Relaxed structures from a DFT study of the etch step (*O)SnF3 + HCl(g) → *OH + SnClF3(g) (HCl breaking the last Sn-O back bond; once the site has reacted with 2 HF; Sn in place of the reacting Si atom; the site also has a dative bond to *OH) on α-cristobalite SiO2(101) with 4.9 single silanols per nm²

They can include metastable forms, forms that only their symmetry keeps from distorting, and reference structures, such as a clean host or a free molecule. Many lattices were held, and may come from another functional. Learned potentials proposed many of the starting structures, and made any amorphous part.

A slab (18 H, 63 O and 31 Si atoms), relaxed in r2SCAN+rVV10 with the first 40 atoms held:
112
Lattice="12.8567 0 0 -2.0524 12.6918 0 0 0 22.5" pbc="T T F"
H 7.08 2.814 6
H 3.353 5.987 6
H -0.375 9.16 6
H 8.755 12.333 6
H 1.73 0.184 6.474
H 10.859 3.357 6.474
H 7.132 6.53 6.474
H 3.405 9.703 6.474
O 5.86 1.102 7.332
O 2.133 4.275 7.332
O 11.262 7.448 7.332
O 7.535 10.621 7.332
Si 6.589 2.542 7.355
Si 2.862 5.715 7.355
Si -0.866 8.888 7.355
Si 8.264 12.061 7.355
Si 2.254 0.295 7.843
O 9.267 0.518 7.774
Si 11.383 3.467 7.843
O 5.539 3.691 7.774
Si 7.656 6.64 7.843
O 1.812 6.864 7.774
Si 3.929 9.813 7.843
O 10.941 10.037 7.774
O 0 2.816 7.898
O 9.129 5.989 7.898
O 5.402 9.162 7.898
O 1.675 12.335 7.898
Si 5.232 0.017 8.345
O 2.383 1.84 8.29
Si 1.505 3.19 8.345
O 11.512 5.013 8.29
Si 10.634 6.363 8.345
O 7.785 8.186 8.29
Si 6.907 9.536 8.345
O 4.058 11.358 8.29
O 7.806 2.577 8.414
O 4.078 5.75 8.414
O 0.351 8.923 8.414
O 9.481 12.096 8.414
Si 9.109 1.722 8.849
O 10.408 2.68 8.862
Si 5.378 4.892 8.852
O 6.679 5.848 8.865
Si 1.649 8.065 8.854
O 2.954 9.024 8.872
Si 10.777 11.238 8.851
O -0.77 12.187 8.866
O 5.277 0.631 9.846
O 1.523 3.838 9.819
O 10.664 7.001 9.824
O 6.9 10.142 9.841
O 8.942 1.146 10.343
O 5.18 4.297 10.34
O 10.551 10.662 10.341
O 1.443 7.496 10.35
O 0.06 2.164 11.223
O 9.151 5.359 11.214
Si 4.542 0.455 11.275
Si 0.834 3.588 11.252
Si 9.972 6.757 11.256
O 5.529 8.406 11.28
Si 6.275 9.843 11.299
O 1.814 11.665 11.277
O 3.416 1.609 11.469
H 4.325 10.975 11.493
O -0.189 4.795 11.572
O 8.972 7.979 11.583
O 5.251 11.029 11.746
Si 9.401 1.391 11.879
Si 5.644 4.455 11.884
Si 1.92 7.679 11.889
Si 11.056 10.866 11.866
O -0.321 10.244 12.031
O 10.861 0.751 12.144
O 7.129 3.861 12.109
O 3.386 7.049 12.101
O 9.545 2.959 12.238
O -1.67 12.43 12.246
O 5.742 6.002 12.319
O 2.055 9.248 12.28
Si 12.412 1.122 12.37
O 1.987 3.625 12.389
Si 8.662 4.305 12.353
O 11.117 6.757 12.399
Si 4.931 7.393 12.411
O 7.451 9.951 12.395
Si 1.204 10.62 12.366
O 5.531 0.548 12.546
H 6.447 0.881 12.549
H 5.984 12.477 12.591
Si 3.276 2.689 12.682
Si -0.411 5.898 12.741
O 8.269 0.708 12.821
O 4.596 3.62 12.79
O 0.856 6.904 12.828
Si 8.765 9.08 12.757
O 10.037 10.077 12.842
O -0.191 1.809 13.826
O 8.863 5.006 13.812
O 5.061 8.058 13.88
O 1.302 11.287 13.851
H 0.723 1.755 14.148
O 2.909 1.929 14.076
H 3.344 1.084 14.244
H 9.754 4.93 14.185
O -0.742 5.158 14.152
H 5.949 8.205 14.23
O 8.439 8.343 14.166
H -0.374 4.277 14.292
H 8.731 7.429 14.274
H 2.136 11.168 14.314

A slab (18 H, 63 O and 31 Si atoms), relaxed in r2SCAN+rVV10 with the first 40 atoms held:
112
Lattice="12.8567 0 0 -2.0524 12.6918 0 0 0 22.5" pbc="T T F"
H 7.08 2.814 6
H 3.353 5.987 6
H -0.375 9.16 6
H 8.755 12.333 6
H 1.73 0.184 6.474
H 10.859 3.357 6.474
H 7.132 6.53 6.474
H 3.405 9.703 6.474
O 5.86 1.102 7.332
O 2.133 4.275 7.332
O 11.262 7.448 7.332
O 7.535 10.621 7.332
Si 6.589 2.542 7.355
Si 2.862 5.715 7.355
Si -0.866 8.888 7.355
Si 8.264 12.061 7.355
Si 2.254 0.295 7.843
O 9.267 0.518 7.774
Si 11.383 3.467 7.843
O 5.539 3.691 7.774
Si 7.656 6.64 7.843
O 1.812 6.864 7.774
Si 3.929 9.813 7.843
O 10.941 10.037 7.774
O 0 2.816 7.898
O 9.129 5.989 7.898
O 5.402 9.162 7.898
O 1.675 12.335 7.898
Si 5.232 0.017 8.345
O 2.383 1.84 8.29
Si 1.505 3.19 8.345
O 11.512 5.013 8.29
Si 10.634 6.363 8.345
O 7.785 8.186 8.29
Si 6.907 9.536 8.345
O 4.058 11.358 8.29
O 7.806 2.577 8.414
O 4.078 5.75 8.414
O 0.351 8.923 8.414
O 9.481 12.096 8.414
Si 9.108 1.722 8.846
Si 5.38 4.893 8.849
Si 10.775 11.238 8.848
O 10.408 2.679 8.863
O 6.68 5.85 8.866
Si 1.65 8.066 8.857
O 2.956 9.02 8.868
O -0.771 12.185 8.868
O 5.277 0.626 9.845
O 1.533 3.811 9.835
O 10.67 6.998 9.825
O 6.906 10.153 9.839
O 8.931 1.142 10.336
O 5.194 4.297 10.338
O 10.51 10.67 10.334
O 1.452 7.507 10.36
O 0.085 2.106 11.225
O 9.205 5.306 11.204
Si 4.574 0.435 11.286
Si 0.854 3.532 11.269
Si 9.993 6.722 11.258
O 5.524 8.408 11.273
Si 6.276 9.84 11.289
O 1.805 11.67 11.322
O 3.445 1.597 11.48
O -0.168 4.737 11.603
O 8.968 7.918 11.599
O 5.232 11.039 11.671
Si 11.061 10.816 11.846
Si 9.417 1.35 11.865
Si 5.678 4.463 11.873
Si 1.927 7.679 11.902
O -0.32 10.174 11.919
O 10.876 0.69 12.084
O 7.157 3.857 12.103
O 3.398 7.049 12.105
H 4.418 10.797 12.127
O 9.562 2.91 12.26
O 5.771 6.009 12.309
O 2.044 9.239 12.33
O -1.648 12.372 12.284
Si 12.418 1.06 12.356
O 1.989 3.535 12.428
Si 8.698 4.27 12.352
O 11.145 6.727 12.392
Si 4.943 7.391 12.407
O 7.461 9.916 12.384
Si 1.173 10.603 12.372
O 5.57 0.591 12.546
H 6.518 0.815 12.514
H 6.036 12.412 12.561
Si 3.336 2.676 12.688
Si -0.39 5.866 12.748
O 8.306 0.642 12.813
O 4.625 3.644 12.79
O 0.879 6.866 12.829
Si 8.768 9.038 12.755
O 10.052 10.021 12.83
O -0.251 1.756 13.822
O 8.898 4.979 13.807
O 5.087 8.064 13.871
O 1.222 11.194 13.879
H 1.01 12.126 14
O 3.102 1.897 14.112
H 0.606 1.632 14.246
H 9.795 4.923 14.171
O -0.734 5.145 14.168
H 5.977 8.193 14.223
O 8.435 8.32 14.174
H -0.369 4.264 14.312
H 8.728 7.408 14.289
H 3.895 1.756 14.638

A slab (18 H, 63 O and 31 Si atoms), relaxed in r2SCAN+rVV10 with the first 40 atoms held:
112
Lattice="12.8567 0 0 -2.0524 12.6918 0 0 0 22.5" pbc="T T F"
H 7.08 2.814 6
H 3.353 5.987 6
H -0.375 9.16 6
H 8.755 12.333 6
H 1.73 0.184 6.474
H 10.859 3.357 6.474
H 7.132 6.53 6.474
H 3.405 9.703 6.474
O 5.86 1.102 7.332
O 2.133 4.275 7.332
O 11.262 7.448 7.332
O 7.535 10.621 7.332
Si 6.589 2.542 7.355
Si 2.862 5.715 7.355
Si -0.866 8.888 7.355
Si 8.264 12.061 7.355
Si 2.254 0.294 7.843
O 9.266 0.518 7.774
Si 11.383 3.467 7.843
O 5.539 3.691 7.774
Si 7.656 6.64 7.843
O 1.812 6.864 7.774
Si 3.929 9.813 7.843
O 10.942 10.037 7.774
O 0 2.816 7.898
O 9.129 5.989 7.898
O 5.402 9.162 7.898
O 1.675 12.335 7.898
Si 5.232 0.017 8.345
O 2.383 1.84 8.29
Si 1.505 3.19 8.345
O 11.512 5.013 8.29
Si 10.634 6.363 8.345
O 7.785 8.186 8.29
Si 6.907 9.536 8.345
O 4.058 11.358 8.29
O 7.806 2.577 8.414
O 4.078 5.75 8.414
O 0.351 8.923 8.414
O 9.48 12.096 8.414
Si 10.778 11.241 8.845
Si 9.108 1.719 8.85
O 10.409 2.677 8.864
Si 5.377 4.893 8.851
O 6.682 5.843 8.869
Si 1.648 8.068 8.855
O 2.955 9.018 8.869
O -0.768 12.189 8.868
O 5.282 0.635 9.839
O 1.545 3.846 9.815
O 10.66 6.985 9.833
O 6.916 10.141 9.842
O 8.937 1.128 10.34
O 5.168 4.311 10.349
O 10.559 10.675 10.337
O 1.416 7.528 10.36
O 0.14 2.12 11.2
Si 0.867 3.564 11.243
Si 4.647 0.449 11.302
O 9.186 5.346 11.265
Si 10.01 6.743 11.288
O 5.621 8.353 11.271
Si 6.323 9.822 11.316
O 2.022 11.645 11.446
O 3.456 1.538 11.512
O -0.182 4.732 11.588
O 9.025 7.961 11.645
Si -1.72 10.86 11.835
O 5.198 10.886 11.788
Si 9.457 1.347 11.86
Si 5.666 4.429 11.884
Si 1.939 7.645 11.887
O -0.225 10.251 11.911
O 3.422 7.023 11.986
O 10.923 0.719 12.098
O 7.147 3.808 12.068
O 9.584 2.926 12.19
H 5.602 11.664 12.211
Si 12.466 1.094 12.348
O -1.591 12.416 12.259
O 2.038 3.614 12.371
Si 8.683 4.255 12.357
O 5.725 5.949 12.398
O 11.186 6.729 12.4
Si 4.954 7.368 12.373
O 2.055 9.178 12.409
O 7.531 9.914 12.391
Si 1.272 10.591 12.411
O 5.764 0.786 12.466
H 7.484 0.745 12.722
Si 3.283 2.646 12.689
O 8.436 0.555 12.841
H 5.731 1.707 12.768
O 4.666 3.503 12.79
Si -0.371 5.842 12.758
O 0.924 6.812 12.833
Si 8.862 9.094 12.798
O 10.158 10.067 12.838
O -0.177 1.811 13.8
O 8.769 4.86 13.856
O 5.134 7.99 13.864
O 1.281 11.314 13.879
H 4.866 8.906 13.99
H 0.73 1.784 14.141
O 2.925 1.897 14.092
H 3.239 0.989 14.203
H -0.459 4.174 14.246
O -0.679 5.111 14.174
H 9.642 5.072 14.209
O 8.747 8.463 14.281
H 7.963 7.942 14.479
H 0.861 10.846 14.606

A slab (18 H, 63 O and 31 Si atoms), relaxed in r2SCAN+rVV10 with the first 40 atoms held:
112
Lattice="12.8567 0 0 -2.0524 12.6918 0 0 0 22.5" pbc="T T F"
H 7.08 2.814 6
H 3.353 5.987 6
H -0.375 9.16 6
H 8.755 12.333 6
H 1.73 0.184 6.474
H 10.859 3.357 6.474
H 7.132 6.53 6.474
H 3.405 9.703 6.474
O 5.86 1.102 7.332
O 2.133 4.275 7.332
O 11.262 7.448 7.332
O 7.535 10.621 7.332
Si 6.589 2.542 7.355
Si 2.862 5.715 7.355
Si -0.866 8.888 7.355
Si 8.264 12.061 7.355
Si 2.254 0.295 7.843
O 9.267 0.518 7.774
Si 11.383 3.467 7.843
O 5.539 3.691 7.774
Si 7.656 6.64 7.843
O 1.812 6.864 7.774
Si 3.929 9.813 7.843
O 10.941 10.037 7.774
O 0 2.816 7.898
O 9.129 5.989 7.898
O 5.402 9.162 7.898
O 1.675 12.335 7.898
Si 5.232 0.017 8.345
O 2.383 1.84 8.29
Si 1.505 3.19 8.345
O 11.512 5.013 8.29
Si 10.634 6.363 8.345
O 7.785 8.186 8.29
Si 6.907 9.536 8.345
O 4.058 11.358 8.29
O 7.806 2.577 8.414
O 4.078 5.75 8.414
O 0.351 8.923 8.414
O 9.481 12.096 8.414
Si 9.11 1.721 8.85
Si 10.778 11.238 8.845
O 10.408 2.68 8.862
Si 5.378 4.893 8.852
O 6.679 5.85 8.865
Si 1.647 8.066 8.851
O 2.953 9.024 8.87
O -0.769 12.186 8.865
O 1.534 3.846 9.815
O 10.638 7.003 9.826
O 6.926 10.145 9.839
O 5.307 0.581 9.867
O 8.943 1.128 10.338
O 5.178 4.304 10.34
O 1.417 7.509 10.347
O 10.547 10.657 10.329
H 4.789 11.465 10.969
O 0.071 2.17 11.2
Si 0.842 3.594 11.246
Si 4.567 0.483 11.31
O 9.152 5.387 11.265
Si 9.975 6.782 11.281
O 5.513 8.455 11.291
Si 6.311 9.865 11.304
O 3.448 1.652 11.446
O 1.816 11.71 11.377
O -0.184 4.796 11.565
O 8.988 8.011 11.627
O 5.304 11.093 11.695
Si 11.083 10.872 11.839
Si 9.428 1.397 11.867
Si 5.655 4.472 11.88
Si 1.915 7.676 11.878
O 3.389 7.04 12.026
O -0.308 10.209 11.984
O 10.888 0.749 12.122
O 7.129 3.853 12.089
O 9.561 2.969 12.192
O -1.621 12.44 12.199
Si 12.442 1.118 12.343
O 5.761 6.026 12.302
O 2.048 9.232 12.317
O 1.985 3.622 12.393
Si 8.659 4.299 12.368
O 11.15 6.776 12.391
Si 4.924 7.397 12.378
O 7.446 9.923 12.441
Si 1.202 10.614 12.391
O 5.562 0.672 12.557
H 6.506 0.915 12.565
H 6.053 12.478 12.623
Si 3.295 2.714 12.675
Si -0.4 5.894 12.741
O 8.308 0.721 12.831
O 4.592 3.672 12.797
O 0.881 6.884 12.835
Si 8.808 9.114 12.809
O 10.057 10.138 12.842
O -0.16 1.791 13.806
O 8.786 4.914 13.861
O 5.135 7.967 13.885
O 1.289 11.287 13.872
H 0.757 1.748 14.12
O 2.948 1.936 14.065
H 4.712 8.794 14.127
H 9.674 5.074 14.204
O -0.727 5.157 14.152
H 3.496 1.174 14.286
H -0.412 4.253 14.269
O 8.722 8.455 14.278
H 7.993 7.854 14.46
H 0.908 10.799 14.607
